Relaxed surfaces of Zr4Fe4Si7 (I4/mmm)

Miller indices refer to the conventional cell with roughly a = 13.1 Å, c = 5.1 Å. A slab's termination, or an adsorbate's site, needn't be the most stable one. Unless it was free, the lattice is the bulk crystal's, which may come from another functional.

A (110) slab (16 Fe, 28 Si and 16 Zr atoms, net moment 0.6 μB), relaxed in r2SCAN with the first 34 atoms held:
60
Lattice="4.9955 0 0 0 18.558 0 0 0 23.2508" pbc="T T F"
Si 0 0.001 6.428
Si 0 3.629 6.429
Si 2.498 5.65 6.429
Si 2.498 9.278 6.428
Si 2.498 12.907 6.433
Si 0 14.93 6.433
Fe 1.239 1.843 7.149
Fe 3.757 1.843 7.149
Fe 1.259 7.436 7.149
Fe 3.736 7.436 7.149
Fe 1.259 11.12 7.15
Fe 3.736 11.12 7.15
Fe 1.239 16.716 7.15
Fe 3.757 16.716 7.15
Si 2.498 0.001 7.725
Si 0 9.278 7.725
Si 2.498 3.703 7.75
Si 0 5.576 7.75
Si 0 12.982 7.752
Si 2.498 14.855 7.752
Si 0 2.774 8.952
Si 2.498 6.505 8.952
Si 2.498 12.053 8.952
Si 0 15.784 8.952
Zr 0 0 9.187
Zr 2.498 9.279 9.187
Fe 1.249 4.639 9.83
Fe 3.747 4.639 9.83
Fe 1.249 13.918 9.83
Fe 3.747 13.918 9.83
Zr 2.498 1.831 9.896
Zr 0 7.448 9.896
Zr 0 11.11 9.896
Zr 2.498 16.727 9.896
Si 1.263 -0.001 11.735
Si 3.733 -0.001 11.735
Zr 0 2.56 11.689
Si 2.498 3.87 11.732
Si 0 5.409 11.732
Zr 2.498 6.719 11.689
Si 1.235 9.28 11.735
Si 3.761 9.28 11.735
Zr 2.498 11.84 11.692
Si 0 13.145 11.73
Si 2.498 14.692 11.73
Zr 0 15.997 11.692
Zr 2.498 1.875 13.535
Zr 0 7.404 13.535
Fe 1.249 4.639 13.647
Fe 3.747 4.639 13.647
Zr 0 11.154 13.55
Fe 1.249 13.918 13.639
Fe 3.747 13.918 13.639
Zr 2.498 16.683 13.55
Zr 2.498 9.283 14.202
Zr 0 18.554 14.202
Si 0 2.734 14.476
Si 2.498 6.544 14.476
Si 2.498 12.024 14.479
Si 0 15.813 14.479

A (110) slab (16 Fe, 28 Si and 16 Zr atoms, net moment 0.6 μB), relaxed in r2SCAN with the first 26 atoms held:
60
Lattice="4.9955 0 0 0 18.558 0 0 0 23.2508" pbc="T T F"
Si 0 2.735 6.254
Si 2.498 6.544 6.254
Si 2.498 12.024 6.252
Si 0 15.813 6.252
Zr 2.498 9.283 6.545
Zr 0 18.553 6.545
Fe 1.249 4.639 7.093
Fe 3.747 4.639 7.093
Fe 1.249 13.918 7.099
Fe 3.747 13.918 7.099
Zr 2.498 1.878 7.214
Zr 0 7.401 7.214
Zr 0 11.158 7.202
Zr 2.498 16.679 7.202
Si 1.254 0 9.024
Si 3.741 0 9.024
Zr 0 2.539 9.024
Si 2.498 3.902 9.024
Si 0 5.377 9.024
Zr 2.498 6.74 9.024
Si 1.244 9.279 9.024
Si 3.752 9.279 9.024
Zr 2.498 11.818 9.024
Si 0 13.181 9.024
Si 2.498 14.656 9.024
Zr 0 16.019 9.024
Zr 2.498 1.825 10.831
Zr 0 7.454 10.831
Zr 0 11.104 10.83
Zr 2.498 16.732 10.83
Fe 1.249 4.639 10.988
Fe 3.747 4.639 10.988
Fe 1.249 13.918 10.989
Fe 3.747 13.918 10.989
Zr 0 -0.001 11.525
Zr 2.498 9.28 11.525
Si 0 2.726 11.752
Si 2.498 6.553 11.752
Si 2.498 12.006 11.751
Si 0 15.831 11.751
Si 2.498 0 12.993
Si 2.498 3.677 13.016
Si 0 5.602 13.016
Si 0 9.279 12.993
Si 0 12.957 13.015
Si 2.498 14.88 13.015
Fe 1.238 1.831 13.582
Fe 3.758 1.831 13.582
Fe 1.26 7.448 13.582
Fe 3.735 7.448 13.582
Fe 1.26 11.109 13.581
Fe 3.735 11.109 13.581
Fe 1.237 16.728 13.581
Fe 3.758 16.728 13.581
Si 0 0 14.3
Si 0 3.612 14.255
Si 2.498 5.667 14.255
Si 2.498 9.279 14.3
Si 2.498 12.891 14.255
Si 0 14.946 14.255

A (110) slab with N added as an adsorbate (32 Fe, 1 N, 56 Si and 32 Zr atoms, net moment 1.2 μB), relaxed in r2SCAN with the first 68 atoms held:
121
Lattice="9.9911 0 0 0 18.558 0 0 0 23.2508" pbc="T T F"
Si 0 0.001 6.428
Si 4.996 0.001 6.428
Si 0 3.629 6.429
Si 4.996 3.629 6.429
Si 2.498 5.65 6.429
Si 7.493 5.65 6.429
Si 2.498 9.278 6.428
Si 7.493 9.278 6.428
Si 2.498 12.907 6.433
Si 7.493 12.907 6.433
Si 0 14.93 6.433
Si 4.996 14.93 6.433
Fe 1.239 1.843 7.149
Fe 3.757 1.843 7.149
Fe 6.234 1.843 7.149
Fe 8.753 1.843 7.149
Fe 1.259 7.436 7.149
Fe 3.736 7.436 7.149
Fe 6.255 7.436 7.149
Fe 8.732 7.436 7.149
Fe 1.259 11.12 7.15
Fe 3.736 11.12 7.15
Fe 6.255 11.12 7.15
Fe 8.732 11.12 7.15
Fe 1.239 16.716 7.15
Fe 3.757 16.716 7.15
Fe 6.234 16.716 7.15
Fe 8.752 16.716 7.15
Si 2.498 0.001 7.725
Si 7.493 0.001 7.725
Si 0 9.278 7.725
Si 4.996 9.278 7.725
Si 2.498 3.703 7.75
Si 7.493 3.703 7.75
Si 0 5.576 7.75
Si 4.996 5.576 7.75
Si 0 12.982 7.752
Si 4.996 12.982 7.752
Si 2.498 14.855 7.752
Si 7.493 14.855 7.752
Si 0 2.774 8.952
Si 4.996 2.774 8.952
Si 2.498 6.505 8.952
Si 7.493 6.505 8.952
Si 2.498 12.053 8.952
Si 7.493 12.053 8.952
Si 0 15.784 8.952
Si 4.996 15.784 8.952
Zr 0 0 9.187
Zr 4.996 0 9.187
Zr 2.498 9.279 9.187
Zr 7.493 9.279 9.187
Fe 1.249 4.639 9.83
Fe 3.747 4.639 9.83
Fe 6.244 4.639 9.83
Fe 8.742 4.639 9.83
Fe 1.249 13.918 9.83
Fe 3.747 13.918 9.83
Fe 6.244 13.918 9.83
Fe 8.742 13.918 9.83
Zr 2.498 1.831 9.896
Zr 7.493 1.831 9.896
Zr 0 7.448 9.896
Zr 4.996 7.448 9.896
Zr 0 11.11 9.896
Zr 4.996 11.11 9.896
Zr 2.498 16.727 9.896
Zr 7.493 16.727 9.896
Si 1.26 0 11.733
Si 3.731 0 11.734
Si 6.26 0 11.734
Si 8.731 0 11.733
Zr 0 2.567 11.694
Zr 4.996 2.556 11.691
Si 2.5 3.871 11.73
Si 7.491 3.871 11.73
Si 0 5.418 11.727
Si 4.996 5.387 11.717
Zr 2.503 6.72 11.694
Zr 7.488 6.72 11.694
Si 3.746 9.278 11.671
Si 6.245 9.278 11.671
Zr 2.504 11.838 11.693
Zr 7.487 11.838 11.693
Si 0 13.139 11.729
Si 4.996 13.169 11.716
Si 2.499 14.691 11.729
Si 7.492 14.691 11.729
Zr 0 15.991 11.695
Zr 4.996 16.003 11.693
Si 1.24 9.28 11.803
Si 8.751 9.28 11.803
Zr 2.496 1.868 13.536
Zr 7.495 1.868 13.536
Fe 1.248 4.641 13.644
Fe 3.743 4.616 13.645
Fe 6.248 4.616 13.645
Fe 8.743 4.641 13.644
Zr 4.996 7.315 13.6
Zr 0 7.382 13.566
Zr 0 11.172 13.57
Zr 4.996 11.242 13.604
Fe 1.249 13.918 13.638
Fe 3.743 13.94 13.639
Fe 6.249 13.94 13.639
Fe 8.742 13.918 13.638
Zr 2.496 16.689 13.55
Zr 7.495 16.689 13.55
Zr 0 -0.001 14.202
Zr 4.996 -0.002 14.201
Zr 2.809 9.28 14.286
Zr 7.182 9.28 14.286
Si 0 2.743 14.479
Si 4.996 2.726 14.48
Si 2.473 6.544 14.479
Si 7.518 6.544 14.479
Si 2.472 12.022 14.48
Si 7.519 12.022 14.48
Si 0 15.811 14.479
Si 4.996 15.823 14.483
N 4.996 9.278 14.554
